Relaxed structures from a DFT study of the aqueous cleavage of the Si-N bond of Si(NH2)2F-NHSiH3 (a cluster model of silicon nitride) by water; 3 further explicit waters

They can include metastable forms and fragments. Learned potentials proposed many of the starting structures.

The reactants' complex (1 F, 16 H, 3 N, 4 O and 2 Si atoms, singlet), relaxed in B3LYP-D4 in a continuum of water:
26
pbc="F F F"
N -2.13 -0.803 -0.556
Si -1.495 0.048 0.793
N -0.667 -1.107 1.754
F -2.696 0.746 1.658
N -0.537 1.373 0.34
Si -0.606 3.027 0.856
O 3.283 -0.224 0.104
O 1.44 -2.246 0.16
O 1.554 0.895 -1.815
O 0.092 -1.474 -2.192
H -2.757 -0.283 -1.172
H -2.534 -1.725 -0.379
H -1.181 -1.946 2.03
H -0.164 -0.747 2.566
H 0.179 1.191 -0.379
H -1.802 3.742 0.337
H 0.609 3.705 0.344
H -0.641 3.126 2.337
H 2.654 -0.985 0.201
H 3.224 0.258 0.942
H 0.732 -1.882 0.748
H 1.062 -2.13 -0.739
H 2.224 0.58 -1.169
H 1.078 0.079 -2.08
H -0.745 -1.263 -1.699
H -0.176 -1.954 -2.989

The products' complex (1 F, 16 H, 3 N, 4 O and 2 Si atoms, singlet), relaxed in B3LYP-D4 in a continuum of water:
26
pbc="F F F"
N 0.333 2.241 -0.166
Si 1.378 0.915 0.248
N 1.032 1.296 2.168
F 1.705 0.571 -1.393
N 0.226 -2.364 -1.536
Si -1.335 -1.927 -2.181
O 2.998 1.128 0.633
O -1.699 -0.875 1.781
O 0.719 -0.59 0.549
O -2.393 1.331 0.118
H 0.399 2.592 -1.12
H 0.228 3.023 0.477
H 1.491 0.601 2.764
H 0.035 1.266 2.401
H 1.014 -2.264 -2.179
H -1.776 -2.756 -3.337
H -1.262 -0.515 -2.621
H -2.326 -2.081 -1.091
H -1.466 1.64 -0.031
H 0.284 -3.292 -1.109
H -0.801 -0.838 1.366
H 1.381 2.212 2.466
H 0.615 -1.199 -0.235
H -2.28 0.555 0.707
H 3.593 1.024 -0.123
H -2.094 -1.693 1.445

An intermediate (1 F, 16 H, 3 N, 4 O and 2 Si atoms, singlet), relaxed in B3LYP-D4 in a continuum of water:
26
pbc="F F F"
N -1.316 -0.286 0.516
Si 0.434 -0.682 -0.319
N 0.04 0.434 -1.608
F 1.993 -0.975 -0.994
N 0.058 -2.374 -0.363
Si 1.076 -3.636 -0.957
O 1.109 -0.029 1.084
O 0.533 3.028 -0.711
O -1.521 2.664 1.041
O 0.019 1.539 3.114
H -1.407 -0.743 1.428
H -1.462 0.723 0.681
H -0.941 0.556 -1.859
H 0.583 0.319 -2.462
H -0.847 -2.685 -0.014
H 2.348 -3.779 -0.201
H 0.319 -4.909 -0.81
H 1.43 -3.485 -2.392
H -2.107 -0.609 -0.051
H 2.077 -0.019 1.08
H 0.394 3.626 -1.461
H 0.413 2.106 -1.085
H -0.833 2.944 0.386
H -2.256 3.286 0.944
H 0.454 0.939 2.469
H -0.592 2.049 2.544

An intermediate (1 F, 16 H, 3 N, 4 O and 2 Si atoms, singlet), relaxed in B3LYP-D4 in a continuum of water:
26
pbc="F F F"
N -0.631 -0.577 -1.174
Si -0.238 -0.523 0.53
N 0.024 1.044 1.255
F -1.871 -0.608 0.993
N 0.194 -1.973 1.372
Si -0.878 -3.024 2.221
O 1.721 -0.377 -0.01
O 2.396 1.764 -1.35
O 0.162 3.104 -0.644
O -1.46 1.768 -2.447
H 0.104 -0.876 -1.814
H -1.471 -1.121 -1.376
H 0.945 1.207 1.66
H -0.682 1.305 1.942
H 1.177 -2.235 1.409
H -1.954 -3.577 1.357
H -1.544 -2.381 3.386
H -0.068 -4.161 2.733
H 2.086 -1.153 -0.466
H 1.994 0.431 -0.559
H 1.608 2.351 -1.183
H 2.409 1.615 -2.308
H -0.469 2.802 -1.338
H 0.048 2.416 0.07
H -1.188 0.932 -1.965
H -2.413 1.847 -2.294

An intermediate (1 F, 16 H, 3 N, 4 O and 2 Si atoms, singlet), relaxed in B3LYP-D4 in a continuum of water:
26
pbc="F F F"
N -0.267 1.33 -2.883
Si 0.149 0.53 -1.138
N 0.91 -0.785 -1.921
F 1.011 1.907 -0.837
N 0.742 -0.125 0.607
Si 2.492 -0.393 0.919
O -2.349 -0.149 1.499
O -1.426 0.641 -0.731
O -0.676 1.488 2.616
O -1.016 -2.361 1.305
H -0.905 0.749 -3.437
H 0.56 1.504 -3.463
H 0.866 -0.935 -2.926
H 1.19 -1.636 -1.441
H -3.312 -0.084 1.568
H 2.842 -1.712 0.354
H 3.273 0.685 0.285
H 2.693 -0.39 2.385
H -0.733 2.235 -2.762
H -1.65 -1.572 1.398
H -1.816 0.316 0.175
H 0.373 0.54 1.318
H -0.457 1.171 3.505
H -1.417 0.879 2.287
H -1.304 -2.828 0.507
H 0.225 -1.006 0.813

An intermediate (1 F, 16 H, 3 N, 4 O and 2 Si atoms, singlet), relaxed in B3LYP-D4 in a continuum of water:
26
pbc="F F F"
N -1.198 1.374 -2.036
Si -0.612 -0.084 -0.82
N -2.192 -0.164 -0.161
F -0.354 -0.972 -2.199
N -0.09 -1.722 0.197
Si 1.683 -2.007 0.182
O 0.644 0.742 -0.273
O -0.591 -1.015 3.014
O 2.334 1.888 -1.906
O 0.798 1.209 2.272
H -1.991 1.135 -2.64
H -1.457 2.219 -1.517
H 0.338 2.047 2.429
H -2.915 0.522 -0.354
H -0.606 -2.543 -0.138
H 2.298 -1.214 1.261
H 2.241 -1.68 -1.143
H 1.892 -3.451 0.454
H -0.426 1.643 -2.652
H -0.381 -1.588 1.186
H -1.52 -0.775 3.147
H -2.44 -0.759 0.624
H -0.129 -0.158 2.823
H 2.257 2.839 -1.745
H 1.675 1.462 -1.27
H 0.742 1.054 1.267
